Relaxed structures: P41212 SiO2(100) on R-3m RbLuS2(10-14)

3 cells of SiO2(100) on 3 of RbLuS2(10-14), with [011] along [20-2-1]; the film is strained by +5.0% and −1.8% in the plane and −0.5% along its normal. The learned potential PET-MAD placed the film on the substrate, for up to three pairs of terminations. DFT then relaxed up to 6 Å on each side of the interface, with the rest of the substrate held and the rest of the film rigid, and the same atoms of each slab alone.

The interface (21 Lu, 96 O, 21 Rb, 42 S and 48 Si atoms), relaxed in r2SCAN+rVV10:
228
Lattice="0 8.863 0 -11.8458 0 0 0 0 51.84" pbc="T T F"
S -9.869 0.896 6.712
S -5.921 0.896 6.712
S -1.972 0.896 6.712
Rb -11.839 7.064 6.654
Rb -7.89 7.064 6.654
Rb -3.942 7.064 6.654
Lu -7.896 2.577 7.181
Lu -3.948 2.577 7.181
Lu 0.001 2.577 7.181
S -9.869 4.453 7.159
S -5.92 4.453 7.159
S -1.972 4.453 7.159
Rb -9.868 0.02 9.843
Rb -5.92 0.02 9.843
Rb -1.971 0.02 9.843
S -11.844 2.658 9.753
S -7.896 2.658 9.753
S -3.947 2.658 9.753
Lu -9.871 4.531 9.857
Lu -5.923 4.531 9.857
Lu -1.974 4.531 9.857
S -7.897 6.333 10.073
S -3.948 6.333 10.073
S 0 6.333 10.073
S -9.871 4.435 12.57
S -5.923 4.435 12.57
S -1.974 4.435 12.57
Rb -7.897 1.827 12.806
Rb -3.949 1.827 12.806
Rb 0 1.827 12.806
Lu -7.897 6.258 12.806
Lu -3.949 6.258 12.806
Lu 0 6.258 12.806
S -9.871 8.081 13.042
S -5.923 8.081 13.042
S -1.974 8.081 13.042
S -7.897 6.194 15.503
S -3.949 6.194 15.503
S 0 6.194 15.503
Rb -9.871 3.586 15.738
Rb -5.923 3.586 15.738
Rb -1.974 3.586 15.738
Lu -9.871 8.017 15.738
Lu -5.923 8.017 15.738
Lu -1.974 8.017 15.738
S -7.897 0.977 15.974
S -3.949 0.977 15.974
S 0 0.977 15.974
S -9.871 7.953 18.435
S -5.923 7.953 18.435
S -1.974 7.953 18.435
Lu -7.897 0.913 18.671
Lu -3.949 0.913 18.671
Lu 0 0.913 18.671
Rb -7.897 5.345 18.671
Rb -3.949 5.345 18.671
Rb 0 5.345 18.671
S -9.871 2.736 18.907
S -5.923 2.736 18.907
S -1.974 2.736 18.907
S -3.995 0.848 21.346
S -11.78 0.845 21.384
S -7.933 0.867 21.36
Lu -9.856 2.673 21.43
Rb -5.911 7.065 21.507
Lu -2.001 2.61 21.587
Lu -5.932 2.687 21.664
Rb -9.878 7.086 21.66
S -3.901 4.434 21.897
S -11.818 4.468 21.918
S -7.975 4.426 21.971
Rb -2.087 7.226 21.976
S -1.846 2.484 24.143
S -6.045 2.623 24.368
Rb -7.822 8.784 24.421
Lu -0.026 4.422 24.511
S -5.623 6.333 24.456
Lu -3.965 4.144 24.645
Lu -7.644 4.782 24.844
S -9.988 6.209 24.781
S -9.896 2.793 25.337
S -2.067 6.144 25.318
Rb -0.018 8.837 25.347
Rb -4.159 0.444 25.986
O -3.315 3.271 26.554
O -7.033 5.04 26.826
O -0.572 3.216 26.893
O -8.648 0.136 26.978
Si -10.816 3.035 27.209
O -4.436 5.993 27.283
Si -2.829 6.094 27.31
Si -2.099 3.396 27.562
Si -6.039 5.967 27.636
O -6.499 7.566 27.718
Si -7.354 0.003 28.038
O -6.354 1.286 28.088
O -10.569 1.676 28.088
O -10.342 4.322 28.061
O -2.424 7.497 28.055
O -2.104 4.919 28.159
Si -9.679 0.351 28.257
O -10.661 8.008 28.63
O -2.114 2.346 28.822
O -6.044 5.498 29.203
O -8.422 0.222 29.305
Si -6.093 1.918 29.589
Si -10.131 4.77 29.6
O -4.588 2.483 29.674
Si -2.341 7.807 29.655
O -8.621 5.287 29.827
O -3.284 0.225 29.912
O -7.112 3.125 29.909
Si -3.138 1.838 29.973
Si -7.12 4.741 30.115
O -11.169 5.934 30.055
Si -11.229 7.545 30.091
O -0.854 8.186 30.127
O -10.431 3.456 30.48
O -2.733 6.488 30.486
O -6.263 0.628 30.55
O -10.514 8.111 31.417
O -2.686 2.236 31.466
O -6.729 5.097 31.638
Si -6.617 0.017 32.001
Si -10.566 2.971 32.001
Si -2.668 5.926 32.001
O -9.649 1.644 32.191
O -1.752 4.598 32.191
O -5.7 7.553 32.191
O -0.218 2.482 32.307
O -4.167 5.436 32.307
O -8.115 8.391 32.307
Si -9.622 0.048 32.508
Si -1.725 3.002 32.508
Si -5.674 5.957 32.508
O -6.186 1.246 32.961
O -10.135 4.2 32.961
O -2.238 7.155 32.961
O -2.136 2.683 34.033
O -6.084 5.638 34.033
O -10.033 8.592 34.033
Si -6.105 1.823 34.467
Si -10.054 4.777 34.467
Si -2.156 7.731 34.467
O -3.076 0.194 34.657
O -7.024 3.149 34.657
O -10.973 6.103 34.657
O -4.606 2.311 34.772
O -8.554 5.265 34.772
O -0.657 8.219 34.772
Si -3.099 1.791 34.973
Si -7.048 4.745 34.973
Si -10.996 7.699 34.973
O -6.537 0.593 35.424
O -10.485 3.547 35.424
O -2.588 6.501 35.424
O -2.688 2.108 36.499
O -6.636 5.062 36.499
O -10.585 8.017 36.499
Si -6.617 0.017 36.931
Si -10.566 2.971 36.931
Si -2.668 5.926 36.931
O -9.649 1.644 37.12
O -1.752 4.598 37.12
O -5.7 7.553 37.12
O -0.218 2.482 37.237
O -4.167 5.436 37.237
O -8.115 8.391 37.237
Si -9.622 0.048 37.437
Si -1.725 3.002 37.437
Si -5.674 5.957 37.437
O -6.186 1.246 37.891
O -10.135 4.2 37.891
O -2.238 7.155 37.891
O -2.136 2.683 38.963
O -6.084 5.638 38.963
O -10.033 8.592 38.963
Si -6.105 1.823 39.397
Si -10.054 4.777 39.397
Si -2.156 7.731 39.397
O -3.076 0.194 39.586
O -7.024 3.149 39.586
O -10.973 6.103 39.586
O -4.606 2.311 39.701
O -8.554 5.265 39.701
O -0.657 8.219 39.701
Si -3.099 1.791 39.902
Si -7.048 4.745 39.902
Si -10.996 7.699 39.902
O -6.537 0.593 40.354
O -10.485 3.547 40.354
O -2.588 6.501 40.354
O -2.608 2.028 41.426
O -6.557 4.982 41.426
O -10.506 7.936 41.426
O -9.612 1.584 41.814
Si -10.487 2.943 41.849
O -1.715 4.539 41.814
Si -2.59 5.898 41.849
O -5.663 7.493 41.814
Si -6.538 8.852 41.849
Si -9.565 0.067 42.306
O -0.145 2.522 42.281
Si -1.668 3.022 42.306
O -4.094 5.476 42.281
Si -5.617 5.976 42.306
O -8.042 8.43 42.281
O -5.83 1.042 42.836
O -9.778 3.996 42.836
O -1.881 6.95 42.836
O -2.395 2.881 43.786
O -6.344 5.835 43.786
O -10.293 8.789 43.786
O -2.222 0.292 44.105
O -6.17 3.246 44.105
O -10.119 6.2 44.105
Si -3.107 1.555 44.272
Si -7.055 4.51 44.272
Si -11.004 7.464 44.272
Si -6.102 1.573 44.387
Si -10.051 4.527 44.387
Si -2.154 7.481 44.387
O -4.498 1.563 44.969
O -8.447 4.517 44.969
O -0.549 7.471 44.969
O -7.256 0.984 45.182
O -11.205 3.939 45.182
O -3.308 6.893 45.182

The strained slab of P41212 SiO2(100) alone (96 O and 48 Si atoms), relaxed in r2SCAN+rVV10:
144
Lattice="0 8.863 0 -11.8458 0 0 0 0 32" pbc="T T F"
O -6.863 5.55 7.014
O -10.142 1.478 7.129
O -1.863 4.339 7.151
O -4.188 5.421 7.743
O -8.075 8.66 7.826
Si -5.726 5.93 7.954
Si -2.648 5.442 8.143
O -5.511 7.665 8.066
Si -6.545 8.808 8.14
Si -9.504 0.458 8.259
Si -10.41 2.62 8.326
O -2.215 7.007 8.344
O -6.114 1.446 8.392
O -9.944 4.167 8.364
Si -1.601 3.353 8.454
O -0.155 2.677 8.552
O -2.578 2.121 8.823
O -10.324 8.103 8.877
O -9.508 1.665 9.372
O -2.115 4.549 9.461
O -5.953 5.622 9.57
Si -10.015 4.864 9.847
Si -2.237 7.732 9.809
Si -6.153 1.986 9.954
O -3.285 0.078 10.081
O -7.129 3.235 10.117
O -11.114 6.027 10.079
O -0.752 8.267 10.149
Si -3.21 1.69 10.248
O -8.561 5.462 10.173
Si -11.113 7.643 10.22
O -4.675 2.363 10.391
Si -7.081 4.848 10.384
O -6.605 0.593 10.707
O -10.447 3.624 10.791
O -2.674 6.57 10.806
O -2.53 2.138 11.642
O -10.503 8.112 11.645
O -6.732 5.072 11.938
Si -6.619 0.016 12.253
Si -10.567 2.97 12.253
Si -2.67 5.925 12.253
O -9.651 1.643 12.442
O -1.754 4.597 12.442
O -5.702 7.552 12.442
O -0.22 2.481 12.559
O -4.168 5.435 12.559
O -8.117 8.39 12.559
Si -9.624 0.047 12.759
Si -1.727 3.001 12.759
Si -5.675 5.956 12.759
O -6.188 1.245 13.213
O -10.136 4.199 13.213
O -2.239 7.154 13.213
O -2.137 2.683 14.285
O -6.086 5.637 14.285
O -10.034 8.591 14.285
Si -6.107 1.822 14.719
Si -10.055 4.776 14.719
Si -2.158 7.731 14.719
O -3.077 0.193 14.908
O -7.026 3.148 14.908
O -10.975 6.102 14.908
O -4.607 2.309 15.023
O -8.556 5.264 15.023
O -0.659 8.218 15.023
Si -3.101 1.79 15.224
Si -7.049 4.744 15.224
Si -10.998 7.698 15.224
O -6.538 0.592 15.676
O -10.487 3.546 15.676
O -2.589 6.5 15.676
O -2.689 2.107 16.751
O -6.638 5.061 16.751
O -10.586 8.016 16.751
Si -6.619 0.016 17.182
Si -10.567 2.97 17.182
Si -2.67 5.925 17.182
O -9.651 1.643 17.372
O -1.754 4.597 17.372
O -5.702 7.552 17.372
O -0.22 2.481 17.488
O -4.168 5.435 17.488
O -8.117 8.39 17.488
Si -9.624 0.047 17.689
Si -1.727 3.001 17.689
Si -5.675 5.956 17.689
O -6.188 1.245 18.142
O -10.136 4.199 18.142
O -2.239 7.154 18.142
O -2.137 2.683 19.215
O -6.086 5.637 19.215
O -10.034 8.591 19.215
Si -6.107 1.822 19.648
Si -10.055 4.776 19.648
Si -2.158 7.731 19.648
O -3.077 0.193 19.838
O -7.026 3.148 19.838
O -10.975 6.102 19.838
O -4.607 2.309 19.953
O -8.556 5.264 19.953
O -0.659 8.218 19.953
Si -3.101 1.79 20.154
Si -7.049 4.744 20.154
Si -10.998 7.698 20.154
O -6.538 0.592 20.605
O -10.487 3.546 20.605
O -2.589 6.5 20.605
O -2.61 2.027 21.677
O -6.559 4.981 21.677
O -10.507 7.935 21.677
O -9.614 1.583 22.066
Si -10.489 2.942 22.1
O -1.716 4.538 22.066
Si -2.591 5.897 22.1
O -5.665 7.492 22.066
Si -6.54 8.851 22.1
O -0.147 2.521 22.533
O -4.096 5.475 22.533
O -8.044 8.429 22.533
Si -9.567 0.066 22.557
Si -1.67 3.021 22.557
Si -5.618 5.975 22.557
O -5.831 1.041 23.088
O -9.78 3.995 23.088
O -1.883 6.949 23.088
O -2.397 2.88 24.038
O -6.345 5.834 24.038
O -10.294 8.788 24.038
O -2.223 0.291 24.357
O -6.172 3.245 24.357
O -10.121 6.199 24.357
Si -3.108 1.554 24.523
Si -7.057 4.508 24.523
Si -11.005 7.463 24.523
Si -6.104 1.572 24.639
Si -10.052 4.526 24.639
Si -2.155 7.48 24.639
O -4.5 1.562 25.221
O -8.448 4.516 25.221
O -0.551 7.47 25.221
O -7.258 0.983 25.433
O -11.206 3.938 25.433
O -3.309 6.892 25.433

The interface (21 Lu, 96 O, 21 Rb, 42 S and 48 Si atoms), relaxed in r2SCAN+rVV10:
228
Lattice="0 8.863 0 -11.8458 0 0 0 0 53.76" pbc="T T F"
S -9.869 0.896 7.112
S -5.921 0.896 7.112
S -1.972 0.896 7.112
Rb -11.839 7.064 7.054
Rb -7.89 7.064 7.054
Rb -3.942 7.064 7.054
Lu -7.896 2.577 7.582
Lu -3.948 2.577 7.582
Lu 0.001 2.577 7.582
S -9.869 4.453 7.559
S -5.92 4.453 7.559
S -1.972 4.453 7.559
Rb -9.868 0.02 10.244
Rb -5.92 0.02 10.244
Rb -1.971 0.02 10.244
S -11.844 2.658 10.153
S -7.896 2.658 10.153
S -3.947 2.658 10.153
Lu -9.871 4.531 10.258
Lu -5.923 4.531 10.258
Lu -1.974 4.531 10.258
S -7.897 6.333 10.474
S -3.948 6.333 10.474
S 0 6.333 10.474
S -9.871 4.435 12.971
S -5.923 4.435 12.971
S -1.974 4.435 12.971
Rb -7.897 1.827 13.207
Rb -3.949 1.827 13.207
Rb 0 1.827 13.207
Lu -7.897 6.258 13.207
Lu -3.949 6.258 13.207
Lu 0 6.258 13.207
S -9.871 8.081 13.442
S -5.923 8.081 13.442
S -1.974 8.081 13.442
S -7.897 6.194 15.903
S -3.949 6.194 15.903
S 0 6.194 15.903
Rb -9.871 3.586 16.139
Rb -5.923 3.586 16.139
Rb -1.974 3.586 16.139
Lu -9.871 8.017 16.139
Lu -5.923 8.017 16.139
Lu -1.974 8.017 16.139
S -7.897 0.977 16.375
S -3.949 0.977 16.375
S 0 0.977 16.375
S -9.871 7.953 18.836
S -5.923 7.953 18.836
S -1.974 7.953 18.836
Lu -7.897 0.913 19.071
Lu -3.949 0.913 19.071
Lu 0 0.913 19.071
Rb -7.897 5.345 19.071
Rb -3.949 5.345 19.071
Rb 0 5.345 19.071
S -9.871 2.736 19.307
S -5.923 2.736 19.307
S -1.974 2.736 19.307
S -7.9 0.841 21.741
S -11.843 0.846 21.774
S -3.943 0.855 21.752
Rb -1.903 7.153 21.937
Lu -9.878 2.633 21.976
Lu -5.949 2.646 21.971
Lu -1.94 2.631 22.006
S -11.844 4.439 22.25
S -7.891 4.537 22.244
Rb -9.936 7.129 22.151
Rb -5.919 7.191 22.153
S -3.942 4.526 22.299
S -9.787 2.469 24.645
S -6.011 2.585 24.563
S -1.98 2.557 24.713
Lu -4.043 4.114 24.839
Lu -7.99 4.306 24.844
Lu -11.677 4.209 24.945
S -1.969 5.935 24.904
Rb -7.95 8.7 25.041
Rb -3.631 8.754 24.968
S -9.884 6.016 25.213
Rb -11.719 0.159 25.922
S -5.881 5.671 26.14
O -1.641 6.962 26.209
O -5.675 0.177 26.282
O -11.771 3.707 27.209
Si -6.178 0.516 27.721
Si -2.222 6.677 27.718
O -3.762 7.071 27.727
O -7.676 1.135 27.795
Si -9.24 0.591 28.048
Si -5.314 6.639 28.004
O -2.023 5.122 28.135
O -10.028 2.08 28.44
Si -10.517 3.562 28.425
O -5.243 1.627 28.513
Si -1.037 3.904 28.48
O -9.364 4.69 28.493
O -1.34 7.727 28.541
O -6.153 7.904 28.525
O -1.819 2.598 28.983
O -5.221 5.546 29.205
O -11.662 4.067 29.534
O -9.061 8.839 29.61
Si -5.292 2.153 30.032
Si -9.122 5.222 30.039
Si -1.235 8.144 30.112
O -7.604 5.694 30.228
O -6.282 3.407 30.307
O -10.105 6.459 30.347
O -2.289 0.466 30.417
Si -6.153 5.019 30.426
O -11.59 8.642 30.38
Si -2.357 2.082 30.455
O -3.841 2.673 30.521
Si -10.075 8.07 30.56
O -5.638 0.86 30.92
O -9.401 3.906 30.946
O -1.607 6.795 30.912
O -1.629 2.582 31.8
O -5.614 5.46 31.884
O -9.686 8.36 32.092
Si -5.639 0.343 32.43
Si -9.588 3.297 32.43
Si -1.691 6.252 32.43
O -8.671 1.97 32.619
O -0.774 4.924 32.619
O -4.723 7.878 32.619
O -11.086 2.808 32.736
O -3.189 5.762 32.736
O -7.138 8.716 32.736
Si -8.645 0.374 32.936
Si -0.748 3.328 32.936
Si -4.696 6.282 32.936
O -5.208 1.572 33.39
O -9.157 4.526 33.39
O -1.26 7.481 33.39
O -9.055 0.055 34.462
O -1.158 3.009 34.462
O -5.107 5.963 34.462
Si -5.127 2.148 34.895
Si -9.076 5.103 34.895
Si -1.179 8.057 34.895
O -2.098 0.52 35.085
O -6.047 3.474 35.085
O -9.995 6.429 35.085
O -3.628 2.636 35.2
O -7.577 5.59 35.2
O -11.525 8.545 35.2
Si -2.121 2.116 35.401
Si -6.07 5.071 35.401
Si -10.018 8.025 35.401
O -5.559 0.918 35.853
O -9.507 3.873 35.853
O -1.61 6.827 35.853
O -1.71 2.434 36.928
O -5.659 5.388 36.928
O -9.607 8.342 36.928
Si -5.639 0.343 37.359
Si -9.588 3.297 37.359
Si -1.691 6.252 37.359
O -8.671 1.97 37.549
O -0.774 4.924 37.549
O -4.723 7.878 37.549
O -11.086 2.808 37.665
O -3.189 5.762 37.665
O -7.138 8.716 37.665
Si -8.645 0.374 37.865
Si -0.748 3.328 37.865
Si -4.696 6.282 37.865
O -5.208 1.572 38.319
O -9.157 4.526 38.319
O -1.26 7.481 38.319
O -9.055 0.055 39.391
O -1.158 3.009 39.391
O -5.107 5.963 39.391
Si -5.127 2.148 39.825
Si -9.076 5.103 39.825
Si -1.179 8.057 39.825
O -2.098 0.52 40.015
O -6.047 3.474 40.015
O -9.995 6.429 40.015
O -3.628 2.636 40.13
O -7.577 5.59 40.13
O -11.525 8.545 40.13
Si -2.121 2.116 40.331
Si -6.07 5.071 40.331
Si -10.018 8.025 40.331
O -5.559 0.918 40.782
O -9.507 3.873 40.782
O -1.61 6.827 40.782
O -1.67 2.355 41.862
O -5.619 5.309 41.862
O -9.567 8.264 41.862
Si -5.571 0.197 42.215
O -8.592 1.846 42.192
Si -9.52 3.151 42.215
O -0.695 4.8 42.192
Si -1.623 6.106 42.215
O -4.644 7.754 42.192
O -11.01 2.75 42.652
O -3.113 5.704 42.652
O -7.062 8.659 42.652
Si -8.591 0.33 42.762
Si -0.694 3.284 42.762
Si -4.642 6.238 42.762
O -4.905 1.216 43.315
O -8.854 4.17 43.315
O -0.957 7.125 43.315
O -9.111 0.288 44.275
O -1.352 0.663 44.296
Si -4.453 2.317 44.336
O -1.214 3.243 44.275
O -5.301 3.617 44.296
Si -8.401 5.271 44.336
O -5.162 6.197 44.275
O -9.249 6.571 44.296
Si -0.504 8.225 44.336
O -3.269 2.031 45.29
Si -1.568 2.031 45.347
O -7.218 4.986 45.29
Si -5.516 4.985 45.347
O -11.166 7.94 45.29
Si -9.465 7.94 45.347
O -0.9 1.873 46.693
O -4.849 4.827 46.693
O -8.797 7.781 46.693

The strained slab of P41212 SiO2(100) alone (96 O and 48 Si atoms), relaxed in r2SCAN+rVV10:
144
Lattice="0 8.863 0 -11.8458 0 0 0 0 34.56" pbc="T T F"
O -5.406 0.662 6.933
O -0.87 6.405 7.328
O -3.623 6.497 8.116
O -11.782 3.497 8.283
Si -5.77 0.697 8.398
Si -1.924 6.407 8.417
O -7.436 0.994 8.721
Si -4.723 6.796 9.165
Si -10.556 3.566 9.346
O -5.609 8.077 9.257
O -9.829 2.087 9.37
O -9.36 4.652 9.446
O -1.977 5.038 9.408
Si -8.779 0.945 9.452
O -5.131 1.762 9.476
Si -1.014 3.789 9.527
O -1.907 7.676 9.521
O -1.771 2.467 10.066
O -5.057 5.711 10.275
O -9.131 8.587 10.362
O -11.574 3.907 10.599
Si -5.223 2.183 11.009
Si -9.071 5.165 10.972
Si -1.381 8.055 10.966
O -7.554 5.709 11.069
O -11.649 8.493 11.084
O -6.202 3.475 11.202
Si -6.102 5.077 11.374
O -10.056 6.372 11.396
O -2.301 0.393 11.549
Si -2.337 2.007 11.502
Si -10.186 7.968 11.475
O -3.814 2.631 11.627
O -5.705 0.896 11.873
O -9.256 3.856 11.909
O -1.553 6.745 11.885
O -1.621 2.525 12.842
O -5.65 5.489 12.864
O -9.687 8.488 12.914
Si -5.631 0.345 13.39
Si -9.579 3.3 13.39
Si -1.682 6.254 13.39
O -8.663 1.972 13.579
O -0.765 4.927 13.579
O -4.714 7.881 13.579
O -11.077 2.81 13.696
O -3.18 5.765 13.696
O -7.129 8.719 13.696
Si -8.636 0.376 13.896
Si -0.739 3.331 13.896
Si -4.687 6.285 13.896
O -5.2 1.575 14.35
O -9.148 4.529 14.35
O -1.251 7.483 14.35
O -9.046 0.058 15.422
O -1.149 3.012 15.422
O -5.098 5.966 15.422
Si -5.119 2.151 15.856
Si -9.067 5.105 15.856
Si -1.17 8.06 15.856
O -2.089 0.523 16.046
O -6.038 3.477 16.046
O -9.986 6.431 16.046
O -3.619 2.639 16.161
O -7.568 5.593 16.161
O -11.516 8.548 16.161
Si -2.112 2.119 16.361
Si -6.061 5.074 16.361
Si -10.01 8.028 16.361
O -5.55 0.921 16.813
O -9.499 3.875 16.813
O -1.601 6.83 16.813
O -1.701 2.436 17.888
O -5.65 5.391 17.888
O -9.598 8.345 17.888
Si -5.631 0.345 18.319
Si -9.579 3.3 18.319
Si -1.682 6.254 18.319
O -8.663 1.972 18.509
O -0.765 4.927 18.509
O -4.714 7.881 18.509
O -11.077 2.81 18.626
O -3.18 5.765 18.626
O -7.129 8.719 18.626
Si -8.636 0.376 18.826
Si -0.739 3.331 18.826
Si -4.687 6.285 18.826
O -5.2 1.575 19.28
O -9.148 4.529 19.28
O -1.251 7.483 19.28
O -9.046 0.058 20.352
O -1.149 3.012 20.352
O -5.098 5.966 20.352
Si -5.119 2.151 20.785
Si -9.067 5.105 20.785
Si -1.17 8.06 20.785
O -2.089 0.523 20.975
O -6.038 3.477 20.975
O -9.986 6.431 20.975
O -3.619 2.639 21.09
O -7.568 5.593 21.09
O -11.516 8.548 21.09
Si -2.112 2.119 21.291
Si -6.061 5.074 21.291
Si -10.01 8.028 21.291
O -5.55 0.921 21.743
O -9.499 3.875 21.743
O -1.601 6.83 21.743
O -1.661 2.358 22.822
O -5.61 5.312 22.822
O -9.558 8.267 22.822
Si -5.562 0.2 23.175
O -8.584 1.848 23.152
Si -9.511 3.154 23.175
O -0.686 4.803 23.152
Si -1.614 6.108 23.175
O -4.635 7.757 23.152
O -11.001 2.753 23.612
O -3.104 5.707 23.612
O -7.053 8.661 23.612
Si -8.582 0.333 23.723
Si -0.685 3.287 23.723
Si -4.633 6.241 23.723
O -4.897 1.219 24.275
O -8.845 4.173 24.275
O -0.948 7.127 24.275
O -9.102 0.291 25.235
O -1.205 3.245 25.235
O -5.154 6.2 25.235
O -1.343 0.665 25.257
Si -4.444 2.319 25.296
O -5.292 3.62 25.257
Si -8.392 5.274 25.296
O -9.241 6.574 25.257
Si -0.495 8.228 25.296
O -3.26 2.034 26.251
Si -1.559 2.034 26.307
O -7.209 4.988 26.251
Si -5.508 4.988 26.307
O -11.157 7.943 26.251
Si -9.456 7.942 26.307
O -0.891 1.875 27.653
O -4.84 4.83 27.653
O -8.788 7.784 27.653
